Relaxed structures from a DFT study of these cases:
- tetrakis(dimethylamido)hafnium adsorbed on a full inhibitor layer of butanethiol (bound by BuSH → C4H9S* + ½ H2; 5.4 per nm²) on bare Pt(111)
- the reaction Hf(NMe2)4 → C8H23HfN4* + H* (by C-H scission; Hf(NMe2)4 = tetrakis(dimethylamido)hafnium) at a full inhibitor layer of butanethiol (bound by BuSH → C4H9S* + ½ H2; 5.4 per nm²) on bare Pt(111)
- the reaction [C4H9S]* + Hf(NMe2)4 → NMe2* + [C4H9S]Hf(NMe2)3 (Hf(NMe2)4 = tetrakis(dimethylamido)hafnium) at a full inhibitor layer of butanethiol (bound by BuSH → C4H9S* + ½ H2; 5.4 per nm²) on bare Pt(111)
- the reaction Hf(NMe2)4 → Hf(NMe2)3* + NMe2* (Hf(NMe2)4 = tetrakis(dimethylamido)hafnium) at a full inhibitor layer of butanethiol (bound by BuSH → C4H9S* + ½ H2; 5.4 per nm²) on bare Pt(111)
- tetrakis(dimethylamido)hafnium adsorbed on a full inhibitor layer of butanethiol (bound by BuSH → C4H9S* + ½ H2; 5.4 per nm²), less one molecule per cell, on bare Pt(111)
- the reaction Hf(NMe2)4 → C8H23HfN4* + H* (by C-H scission; Hf(NMe2)4 = tetrakis(dimethylamido)hafnium) at a full inhibitor layer of butanethiol (bound by BuSH → C4H9S* + ½ H2; 5.4 per nm²), less one molecule per cell, on bare Pt(111)
- the reaction Hf(NMe2)4 → Hf(NMe2)3* + NMe2* (Hf(NMe2)4 = tetrakis(dimethylamido)hafnium) at a full inhibitor layer of butanethiol (bound by BuSH → C4H9S* + ½ H2; 5.4 per nm²), less one molecule per cell, on bare Pt(111)
- the reaction [C4H9S]* + Hf(NMe2)4 → NMe2* + [C4H9S]Hf(NMe2)3 (Hf(NMe2)4 = tetrakis(dimethylamido)hafnium) at a full inhibitor layer of butanethiol (bound by BuSH → C4H9S* + ½ H2; 5.4 per nm²), less one molecule per cell, on bare Pt(111)

They can include metastable forms and reference structures, such as a clean host or a free molecule. Learned potentials proposed many of the starting structures, and made any amorphous part.

A slab (C44H105HfN4Pt100S9, net moment 0.9 μB), relaxed in r2SCAN+rVV10 with the first 50 atoms held:
263
Lattice="13.878 0 0 -6.939 12.0187 0 0 0 35" pbc="T T F"
Pt 0 1.602 6
Pt 2.776 1.602 6
Pt 5.551 1.602 6
Pt 8.327 1.602 6
Pt 11.102 1.602 6
Pt -1.388 4.006 6
Pt 1.388 4.006 6
Pt 4.163 4.006 6
Pt 6.939 4.006 6
Pt 9.715 4.006 6
Pt -2.776 6.41 6
Pt 0 6.41 6
Pt 2.776 6.41 6
Pt 5.551 6.41 6
Pt 8.327 6.41 6
Pt -4.163 8.814 6
Pt -1.388 8.814 6
Pt 1.388 8.814 6
Pt 4.163 8.814 6
Pt 6.939 8.814 6
Pt -5.551 11.217 6
Pt -2.776 11.217 6
Pt 0 11.217 6
Pt 2.776 11.217 6
Pt 5.551 11.217 6
Pt 1.388 0.801 8.266
Pt 4.163 0.801 8.266
Pt 6.939 0.801 8.266
Pt 9.715 0.801 8.266
Pt 12.49 0.801 8.266
Pt 0 3.205 8.266
Pt 2.776 3.205 8.266
Pt 5.551 3.205 8.266
Pt 8.327 3.205 8.266
Pt 11.102 3.205 8.266
Pt -1.388 5.609 8.266
Pt 1.388 5.609 8.266
Pt 4.163 5.609 8.266
Pt 6.939 5.609 8.266
Pt 9.715 5.609 8.266
Pt -2.776 8.012 8.266
Pt 0 8.012 8.266
Pt 2.776 8.012 8.266
Pt 5.551 8.012 8.266
Pt 8.327 8.012 8.266
Pt -4.163 10.416 8.266
Pt -1.388 10.416 8.266
Pt 1.388 10.416 8.266
Pt 4.163 10.416 8.266
Pt 6.939 10.416 8.266
Pt 0.056 4.801 10.447
Pt -1.314 2.359 10.465
Pt 4.158 2.359 10.499
Pt 9.739 2.431 10.525
Pt -2.769 4.816 10.478
Pt 2.819 4.815 10.511
Pt 5.592 4.805 10.493
Pt 8.334 4.789 10.53
Pt -4.168 7.227 10.508
Pt 1.455 7.203 10.465
Pt 6.918 7.245 10.535
Pt 0.008 9.578 10.49
Pt 5.546 9.608 10.539
Pt -6.872 11.982 10.548
Pt -1.399 11.967 10.523
Pt 1.359 11.997 10.544
Pt 4.171 11.999 10.486
Pt 1.426 2.421 10.611
Pt 6.99 2.394 10.588
Pt -1.424 7.222 10.577
Pt -5.535 9.645 10.604
Pt -2.795 9.603 10.571
Pt 2.82 9.649 10.582
Pt -4.19 11.992 10.551
Pt 4.191 7.212 10.708
Pt -1.295 3.991 12.623
Pt 11.198 1.622 12.682
Pt 4.218 3.95 12.694
Pt 0.082 6.366 12.685
Pt 8.356 6.386 12.7
Pt 1.458 8.719 12.7
Pt 5.534 11.164 12.719
Pt 5.573 1.535 12.753
Pt 0.086 1.595 12.837
Pt 6.956 8.8 12.808
Pt -2.828 11.132 12.792
Pt 0.067 11.14 12.848
Pt 2.822 1.562 12.889
Pt 8.345 1.608 12.861
Pt 1.457 3.912 12.9
Pt 6.966 3.91 12.9
Pt 9.789 3.961 12.882
Pt -2.636 6.335 12.901
Pt 2.879 6.388 12.936
Pt -4.071 8.693 12.878
Pt -1.315 8.7 12.871
Pt 2.764 11.151 12.908
Pt 5.609 6.372 12.972
Pt 4.202 8.764 13.065
S 13.617 0.05 14.429
H 6.963 9.282 14.522
S 3.02 0.022 14.572
S 9.447 0.675 14.629
S 1.724 5.384 14.641
S 6.079 4.955 14.71
S 10.54 5.148 14.739
S -0.723 9.933 14.688
Pt -5.68 10.416 14.777
H -1.633 3.442 14.958
S -4.555 8.456 15.118
H 0.39 7.897 15.292
S 4.055 9.284 15.271
H 7.165 0.628 15.382
H 3.632 4.089 15.377
H -1.041 5.039 15.434
H 1.517 9.247 15.366
C -1.877 4.34 15.536
C 0.506 8.928 15.634
H 12.053 1.277 15.728
H 8.273 4.846 15.66
H 5.954 7.87 15.747
H 4.425 1.522 15.772
C 8.098 0.344 15.864
C 2.886 4.699 15.887
H -1.912 11.871 15.851
C 12.696 0.425 15.959
C 4.141 0.483 15.963
C 7.358 5.349 15.966
H 7.553 6.424 15.974
H 1.169 11.287 16.031
H 5.128 11.557 16.107
H -2.511 7.876 16.18
H 3.387 5.577 16.302
C 5.082 8.194 16.315
H -2.751 9.63 16.253
C -3.246 8.666 16.366
H 1.861 2.943 16.509
H 4.507 7.303 16.593
H 0.324 1.599 16.94
H 8.598 2.14 16.945
C 2.141 3.907 16.945
C -2.121 4.001 16.996
C -0.237 0.675 17.118
H 10.846 3.397 17.101
C 0.29 9.016 17.137
H -6.437 11.883 17.149
C 8.334 1.095 17.16
H 6.523 3.784 17.178
H 1.204 4.415 17.215
H 6.195 9.773 17.223
C 3.494 0.28 17.319
H -1.288 3.36 17.314
C 6.861 4.822 17.303
H -3.93 11.315 17.345
H -0.693 8.619 17.403
H 10.352 0.461 17.519
H 2.698 1.014 17.476
H 1.345 7.187 17.548
C 5.488 8.997 17.543
H 0.3 10.061 17.474
H 5.985 5.393 17.634
H -3.028 5.841 17.632
H 2.357 8.615 17.56
H 7.38 1.128 17.704
H -1.276 5.824 17.724
H 9.412 7.556 17.731
C -3.917 8.505 17.723
H -4.68 9.287 17.842
H 3.997 3.387 17.907
C -2.173 5.217 17.909
C 1.378 8.235 17.873
H 4.609 9.521 17.945
C 9.392 0.449 18.043
H 8.782 4.229 18.055
C 2.995 3.718 18.202
H 2.2 11.409 18.18
H 7.013 7.666 18.261
H -1.64 11.635 18.276
C 4.516 0.365 18.45
H 5.015 1.341 18.426
H 12.142 1.514 18.429
C 7.944 4.859 18.375
C 12.926 0.753 18.463
H 3.485 5.826 18.467
H 8.346 5.874 18.461
C 6.122 8.168 18.653
H 5.481 11.819 18.655
H 2.574 2.913 18.814
H -2.189 7.769 18.772
C -2.958 8.534 18.907
H -2.43 9.494 18.936
C 3.092 4.984 19.044
H 5.43 7.377 18.964
H 9.784 2.182 19.289
C 9.517 1.127 19.399
C -2.247 4.842 19.382
H 2.105 5.277 19.414
C 1.234 8.322 19.385
H 0.483 2.043 19.452
H 0.813 0.322 19.645
C 0.013 1.065 19.598
H 10.708 4.299 19.603
H 7.2 9.814 19.563
H 6.986 3.396 19.652
H -1.41 4.194 19.661
C 7.422 4.398 19.726
H 0.281 7.899 19.718
H 1.265 9.364 19.718
C 3.879 0.149 19.815
H -3.598 11.217 19.85
H 8.565 1.088 19.938
H 3.748 4.841 19.905
H 2.035 7.785 19.899
C 6.497 9.027 19.854
H 10.278 0.655 20.024
H 3.166 0.942 20.048
H -2.22 5.721 20.029
H 6.637 5.071 20.084
H -4.199 7.327 20.21
C -3.691 8.296 20.219
H 5.613 9.518 20.272
H -4.453 9.059 20.389
H 8.21 4.368 20.482
H 4.63 0.14 20.608
H -0.492 1.078 20.566
H 6.962 8.439 20.648
H -3.007 8.307 21.071
H -0.917 9.658 21.233
H 5.185 3.83 21.549
H -0.109 11.214 21.465
H 7.3 2.242 21.81
H 3.614 2.825 21.782
C 4.675 2.959 21.942
H -5.56 11.551 21.9
C -0.448 10.312 21.982
H -4.243 10.447 22.316
H 0.44 9.787 22.363
N 5.358 2.013 22.626
C -4.95 11.169 22.73
C 6.792 2.244 22.779
N -1.367 10.654 23.042
H 1.144 1.644 23.22
H -2.325 8.76 23.158
H 6.99 3.204 23.271
N 2.693 0.22 23.41
H 7.238 1.457 23.397
H -5.626 10.631 23.412
Hf 4.7 0.34 23.67
C -1.823 9.501 23.796
C 1.776 1.179 23.991
H -0.997 8.993 24.315
H 2.318 1.984 24.496
H -2.55 9.802 24.565
H 1.107 0.714 24.73
H 4.406 2.669 25.454
N 5.192 0.722 25.614
H -0.822 10.923 26.11
C 4.844 2 26.202
H 5.73 2.509 26.609
C -1.101 11.872 26.572
H 6.756 0.309 26.974
H 4.119 1.896 27.023
H -1.752 11.65 27.431

A slab (C40H96HfN4Pt100S8), relaxed in r2SCAN+rVV10 with the first 50 atoms held:
249
Lattice="13.878 0 0 -6.939 12.0187 0 0 0 32.5" pbc="T T F"
Pt 0 1.602 6
Pt 2.776 1.602 6
Pt 5.551 1.602 6
Pt 8.327 1.602 6
Pt 11.102 1.602 6
Pt -1.388 4.006 6
Pt 1.388 4.006 6
Pt 4.163 4.006 6
Pt 6.939 4.006 6
Pt 9.715 4.006 6
Pt -2.776 6.41 6
Pt 0 6.41 6
Pt 2.776 6.41 6
Pt 5.551 6.41 6
Pt 8.327 6.41 6
Pt -4.163 8.814 6
Pt -1.388 8.814 6
Pt 1.388 8.814 6
Pt 4.163 8.814 6
Pt 6.939 8.814 6
Pt -5.551 11.217 6
Pt -2.776 11.217 6
Pt 0 11.217 6
Pt 2.776 11.217 6
Pt 5.551 11.217 6
Pt 1.388 0.801 8.266
Pt 4.163 0.801 8.266
Pt 6.939 0.801 8.266
Pt 9.715 0.801 8.266
Pt 12.49 0.801 8.266
Pt 0 3.205 8.266
Pt 2.776 3.205 8.266
Pt 5.551 3.205 8.266
Pt 8.327 3.205 8.266
Pt 11.102 3.205 8.266
Pt -1.388 5.609 8.266
Pt 1.388 5.609 8.266
Pt 4.163 5.609 8.266
Pt 6.939 5.609 8.266
Pt 9.715 5.609 8.266
Pt -2.776 8.012 8.266
Pt 0 8.012 8.266
Pt 2.776 8.012 8.266
Pt 5.551 8.012 8.266
Pt 8.327 8.012 8.266
Pt -4.163 10.416 8.266
Pt -1.388 10.416 8.266
Pt 1.388 10.416 8.266
Pt 4.163 10.416 8.266
Pt 6.939 10.416 8.266
Pt 8.352 0.017 10.485
Pt -1.34 2.368 10.479
Pt 4.146 2.392 10.474
Pt -2.746 4.793 10.506
Pt 0.053 4.778 10.474
Pt 2.779 4.808 10.516
Pt 5.579 4.8 10.501
Pt 8.341 4.808 10.522
Pt -4.149 7.19 10.488
Pt 1.446 7.231 10.52
Pt 6.917 7.217 10.527
Pt 0.004 9.566 10.491
Pt 8.33 9.583 10.491
Pt -4.154 12.013 10.507
Pt -1.401 11.993 10.458
Pt 4.157 11.969 10.506
Pt 6.935 12.008 10.508
Pt 7.006 2.428 10.56
Pt 9.727 2.447 10.568
Pt -1.415 7.204 10.563
Pt 4.18 7.185 10.64
Pt -2.768 9.605 10.625
Pt 2.767 9.618 10.626
Pt 5.568 9.612 10.637
Pt 1.414 2.377 10.713
Pt -0.027 11.219 12.641
Pt 5.582 1.595 12.663
Pt 11.137 1.583 12.692
Pt -1.292 3.937 12.702
Pt 4.189 3.944 12.7
Pt 8.379 6.305 12.706
Pt 0.061 6.354 12.685
Pt -5.537 11.172 12.684
Pt -4.105 8.754 12.783
Pt 8.328 1.573 12.909
Pt 6.98 3.925 12.904
Pt 9.802 3.911 12.917
Pt -2.624 6.354 12.876
Pt 5.554 6.414 12.918
Pt -1.374 8.81 12.94
Pt 1.412 8.779 12.945
Pt 4.14 8.794 12.907
Pt 6.867 8.865 12.913
Pt -2.781 11.138 12.894
Pt 2.766 11.16 12.927
Pt 5.51 11.181 12.903
Pt 0.096 1.566 12.952
Pt 2.837 1.566 12.978
Pt 1.446 3.907 12.96
Pt 2.843 6.394 12.954
S 8.375 8.113 14.472
S 8.719 0.202 14.703
S 12.873 0.55 14.668
S 5.996 4.981 14.651
S 10.422 5.231 14.696
S 1.782 5.337 14.696
S 0.003 9.124 14.732
S 3.587 0.337 14.758
H 5.957 0.425 15.121
H 11.865 3.379 15.35
H -0.519 6.861 15.387
H 10.19 1.928 15.509
H -5.868 11.641 15.46
H 5.195 1.948 15.603
H -4.678 10.103 15.574
H 6.642 10.521 15.634
C 5.115 0.858 15.661
H 8.118 5.555 15.705
H -3.597 8.73 15.726
H 3.289 3.735 15.755
C -2.221 4.369 15.764
H -1.289 4.94 15.75
C -4.636 9.047 15.832
C 6.976 11.547 15.796
C 9.827 0.993 15.937
C -0.142 7.737 15.916
C 2.927 4.731 16.017
H 3.775 5.42 16
C 7.077 5.538 16.025
H 10.677 0.321 16.07
H 6.762 6.561 16.248
H 0.879 7.526 16.236
H -2.07 8.141 16.759
H 7.219 3.609 16.947
H 2.79 9.279 16.887
H 8.116 1.703 17.032
H 0.407 2.051 16.965
C 5.042 0.353 17.1
H 10.039 3.853 17.072
C 11.034 4.307 17.149
C -1.026 8.126 17.088
H -2.525 11.474 17.142
H 1.759 0.973 17.216
C 9.063 1.187 17.235
C 6.851 4.609 17.203
C 8.679 8.751 17.204
H 7.597 8.916 17.203
H 5.216 9.37 17.177
C 6.81 12.005 17.233
H 2.757 7.559 17.276
H 6.042 0.029 17.406
H 12.694 0.203 17.445
H 5.776 4.502 17.391
C 2.194 4.793 17.352
H 1.546 5.677 17.365
H -0.79 9.146 17.421
H 1.237 11.25 17.393
H 1.527 3.931 17.454
H -3.01 5.328 17.513
H 5.191 7.627 17.467
H 8.832 7.694 17.454
C 0.741 1.191 17.559
H 3.613 1.856 17.656
C 2.741 8.565 17.725
H 11.94 2.486 17.84
H 9.647 1.859 17.876
H -0.981 6.132 17.896
H 7.082 11.174 17.895
C 5.098 8.608 17.966
H -4.695 10.686 17.986
C 1.852 11.921 18.004
C 4.521 1.405 18.072
H 5.257 2.216 18.131
C -2.014 3.531 18.164
H -0.987 3.916 18.175
H 1.773 8.7 18.217
H -3.461 9.48 18.241
H 2.797 11.393 18.182
H 8.607 5.21 18.3
C -0.878 7.159 18.259
C -4.544 9.637 18.261
H 3.855 5.687 18.382
C 7.531 5.106 18.474
H 3.723 3.954 18.628
C 3.137 4.875 18.552
H 7.159 6.111 18.702
H 0.139 7.231 18.66
N 3.832 8.739 18.656
H 5.935 8.704 18.664
C 0.754 1.525 19.041
H -2.911 7.264 19.002
H 7.184 0.758 19.177
C 8.109 0.198 19.331
H 1.451 2.335 19.265
H 3.453 0.094 19.423
H -0.235 1.826 19.392
H 7.645 3.168 19.435
C -1.891 7.42 19.364
C 4.235 0.856 19.461
H 1.06 0.655 19.631
H 10.256 3.192 19.586
C 11.265 3.615 19.562
H 5.253 11.336 19.606
C 7.283 4.176 19.654
H -1.825 8.45 19.726
C -5.077 9.381 19.663
H 7.73 9.598 19.732
H 1.91 6.114 19.836
H 5.124 0.392 19.894
H 11.132 0.697 19.919
H 6.214 4.1 19.875
H 11.185 4.656 19.884
C 2.393 5.134 19.856
H 8.94 8.335 19.95
H 0.926 11.31 19.888
H 8.756 0.808 19.967
H 1.619 4.382 20.032
H 3.902 1.64 20.144
H -1.736 6.758 20.218
H 11.866 3.08 20.3
H 0.87 9.122 20.341
H 5.232 6.563 20.375
H -4.568 9.999 20.407
C 4.747 11.894 20.401
H 7.788 4.522 20.559
H 3.069 5.122 20.714
Hf 3.804 9.052 20.691
H 6.91 6.923 20.801
H 12.467 0.333 21.029
H 0.344 7.576 21.016
C 5.876 6.958 21.172
C 0.88 8.507 21.25
N 3.886 11.026 21.173
N 5.487 8.304 21.535
N 2.232 8.246 21.691
H 9.631 0.568 21.967
H 5.811 6.261 22.023
H 0.292 9.041 22.012
H 7.41 8.891 22.189
C 3.281 11.714 22.29
C 6.365 8.873 22.533
H 1.772 6.41 22.631
C 2.252 7.378 22.847
H 6.064 9.896 22.762
H 2.616 11.044 22.838
H 10.981 0.068 22.993
H 3.279 7.184 23.162
H 6.344 8.293 23.468
H 1.713 7.822 23.698

A slab (C40H96HfN4Pt100S8), relaxed in r2SCAN+rVV10 with the first 50 atoms held:
249
Lattice="13.878 0 0 -6.939 12.0187 0 0 0 32.5" pbc="T T F"
Pt 0 1.602 6
Pt 2.776 1.602 6
Pt 5.551 1.602 6
Pt 8.327 1.602 6
Pt 11.102 1.602 6
Pt -1.388 4.006 6
Pt 1.388 4.006 6
Pt 4.163 4.006 6
Pt 6.939 4.006 6
Pt 9.715 4.006 6
Pt -2.776 6.41 6
Pt 0 6.41 6
Pt 2.776 6.41 6
Pt 5.551 6.41 6
Pt 8.327 6.41 6
Pt -4.163 8.814 6
Pt -1.388 8.814 6
Pt 1.388 8.814 6
Pt 4.163 8.814 6
Pt 6.939 8.814 6
Pt -5.551 11.217 6
Pt -2.776 11.217 6
Pt 0 11.217 6
Pt 2.776 11.217 6
Pt 5.551 11.217 6
Pt 1.388 0.801 8.266
Pt 4.163 0.801 8.266
Pt 6.939 0.801 8.266
Pt 9.715 0.801 8.266
Pt 12.49 0.801 8.266
Pt 0 3.205 8.266
Pt 2.776 3.205 8.266
Pt 5.551 3.205 8.266
Pt 8.327 3.205 8.266
Pt 11.102 3.205 8.266
Pt -1.388 5.609 8.266
Pt 1.388 5.609 8.266
Pt 4.163 5.609 8.266
Pt 6.939 5.609 8.266
Pt 9.715 5.609 8.266
Pt -2.776 8.012 8.266
Pt 0 8.012 8.266
Pt 2.776 8.012 8.266
Pt 5.551 8.012 8.266
Pt 8.327 8.012 8.266
Pt -4.163 10.416 8.266
Pt -1.388 10.416 8.266
Pt 1.388 10.416 8.266
Pt 4.163 10.416 8.266
Pt 6.939 10.416 8.266
Pt 8.361 0.006 10.482
Pt -1.34 2.367 10.472
Pt 4.144 2.384 10.47
Pt 7 2.428 10.545
Pt -2.751 4.802 10.5
Pt 0.052 4.784 10.469
Pt 2.781 4.811 10.51
Pt 5.579 4.807 10.497
Pt 8.344 4.802 10.505
Pt -4.14 7.211 10.494
Pt 1.451 7.228 10.523
Pt 6.917 7.229 10.521
Pt -5.532 9.58 10.508
Pt 0.015 9.565 10.492
Pt -4.149 12.002 10.508
Pt -1.395 11.985 10.461
Pt 4.171 11.957 10.51
Pt 6.943 12.001 10.514
Pt 9.729 2.442 10.555
Pt -1.411 7.208 10.564
Pt 4.185 7.188 10.65
Pt 2.784 9.609 10.631
Pt 1.409 2.37 10.693
Pt -2.765 9.603 10.657
Pt 5.593 9.614 10.671
Pt 5.59 1.598 12.659
Pt 11.136 1.583 12.676
Pt -1.301 3.947 12.686
Pt 4.193 3.943 12.679
Pt 8.377 6.342 12.663
Pt 0.058 6.357 12.69
Pt -5.522 11.171 12.694
Pt -0.005 11.216 12.651
Pt 0.084 1.579 12.941
Pt 8.333 1.587 12.871
Pt 1.435 3.922 12.92
Pt 6.991 3.939 12.883
Pt 9.804 3.923 12.902
Pt -2.641 6.365 12.878
Pt 5.581 6.423 12.923
Pt -4.061 8.777 12.875
Pt -1.337 8.804 12.936
Pt 1.451 8.766 12.948
Pt 4.174 8.798 12.92
Pt -2.738 11.16 12.914
Pt 2.787 11.162 12.933
Pt 5.534 11.18 12.941
Pt 2.819 1.571 12.955
Pt 2.874 6.389 12.966
Pt 6.915 8.855 12.966
S 6.039 4.995 14.646
S 8.431 8.201 14.563
S 8.671 0.233 14.658
S 3.538 0.344 14.74
S 12.852 0.608 14.682
S 10.412 5.219 14.697
S 1.81 5.29 14.687
S 0.03 9.1 14.729
H 5.732 1.361 15.075
H -5.93 11.512 15.292
H -1.953 3.429 15.353
H 10.555 1.551 15.464
H 3.931 4.589 15.617
H -1.224 5.026 15.569
C 4.889 1.101 15.727
C -2.137 4.443 15.717
H 8.092 5.837 15.655
H 0.45 6.951 15.765
H -1.258 7.417 15.832
H -4.383 10.027 15.782
H 6.485 10.677 15.839
C 6.991 11.645 15.798
C 9.686 1.078 15.92
H 2.639 3.407 15.899
C 2.892 4.468 15.928
C 7.12 5.519 16.023
C -0.235 7.775 15.97
H 4.471 2.033 16.125
C -4.978 9.162 16.079
H 9.025 1.862 16.304
H -1.147 11.293 16.387
H 6.603 6.386 16.453
H 7.963 9.495 16.523
H 7.896 3.615 16.609
H -3.334 7.864 16.6
H 1.992 1.332 16.741
H 0.539 2.308 16.696
H 3.968 11.504 16.675
C 5.301 0.147 16.834
C 10.042 0.075 17.002
C 7.23 4.381 17.023
C -4.25 8.255 17.056
H 2.278 11.379 17.124
C 0.211 0.229 17.179
H 6.255 3.899 17.155
C 11.284 4.459 17.166
H 2.598 6.185 17.189
H 7.109 1.206 17.305
C 1.037 1.504 17.25
H 10.368 3.864 17.268
C 2.625 5.093 17.287
H 8.997 7.387 17.275
C -0.012 8.378 17.347
H 0.995 8.813 17.395
H -2.533 11.802 17.358
H -2.861 5.485 17.452
H -0.712 9.207 17.501
H 13.104 0.394 17.634
H 1.63 4.791 17.633
H 4.146 9.305 17.631
H 4.387 7.558 17.681
C 6.23 0.824 17.836
H -1.299 2.893 17.845
H -6.232 11.49 17.803
H -0.605 4.49 17.982
C -1.534 3.926 18.119
H 4.63 5.162 18.06
H 11.143 1.451 18.238
H -3.029 9.598 18.23
C 10.313 0.745 18.34
H 5.722 1.701 18.253
H 3.825 3.628 18.322
C 3.668 4.714 18.336
H 8.762 5.247 18.267
H 0.542 6.552 18.337
H 6.783 7.912 18.292
C 4.147 8.433 18.304
H 6.527 9.668 18.257
C 7.744 4.86 18.377
H -1.174 6.891 18.365
C -3.93 8.991 18.363
C -0.187 7.357 18.464
H 9.436 1.344 18.61
H -4.738 9.7 18.584
H 0.303 11.073 18.578
C 1.279 1.903 18.699
H 7.132 5.707 18.708
H 3.135 8.31 18.694
H 1.803 2.854 18.783
C 6.439 8.77 18.89
C -0.271 11.918 18.964
H 8.252 2.881 19.091
H 1.878 1.145 19.213
H 0.335 1.994 19.244
H 4.565 11.182 19.219
C 7.712 3.766 19.434
H -2.972 7.316 19.362
N 5.09 8.59 19.385
C 3.671 11.767 19.445
C -3.763 8.045 19.546
H -1.137 11.514 19.496
H 6.685 3.46 19.648
C -1.979 3.998 19.573
H 2.842 11.061 19.561
H 7.291 0.423 19.693
H 10.985 3.419 19.732
C 3.272 5.164 19.737
H 9.193 7.486 19.726
H 7.154 8.881 19.72
H 3.185 6.253 19.79
C -0.034 7.972 19.846
H -2.189 5.03 19.866
H 2.305 4.743 20.027
H 0.976 8.369 19.987
H -0.737 8.797 19.99
H 6.817 11.285 20.192
H -1.214 3.611 20.25
H 10.773 0.242 20.405
H 8.168 4.093 20.37
H 4.007 4.853 20.482
H -3.511 8.584 20.462
H 6.119 6.072 20.637
H -0.214 7.238 20.634
H 13.075 0.602 21.124
C 6.622 11.635 21.208
H 7.693 6.132 21.45
Hf 5.051 8.875 21.394
C 6.604 6.183 21.609
H -6.284 11.797 21.7
H 1.312 9.672 21.942
N 5.804 10.694 21.934
H 2.733 10.721 22.049
N 3.168 8.665 22.15
H 6.329 5.309 22.222
H 1.664 7.178 22.244
N 6.214 7.425 22.233
C 2.296 9.791 22.421
H 3.316 6.604 22.526
C 2.63 7.436 22.7
H 11.929 0.105 23.271
C 5.521 11.159 23.278
H 7.957 7.595 23.425
C 6.86 7.595 23.517
H 2.117 9.913 23.501
H 2.467 7.516 23.786
H 4.885 10.446 23.814
H 6.44 11.295 23.869
H 6.571 8.542 23.98
H 6.592 6.788 24.215
